Relaxed surfaces of Te3Lu2 (R-3m)

Miller indices refer to the conventional cell with roughly a = 4.3 Å, c = 31.9 Å. A slab's termination, or an adsorbate's site, needn't be the most stable one. Unless it was free, the lattice is the bulk crystal's, which may come from another functional.

A (0001) slab (2 Lu and 3 Te atoms), relaxed in r2SCAN:
5
Lattice="4.2959 0 0 -2.1479 3.7203 0 0 0 22.2921" pbc="T T F"
Te 0 0 7.627
Lu 2.148 1.24 9.165
Te 0 2.48 11.146
Lu 0 0 13.127
Te 2.148 1.24 14.665
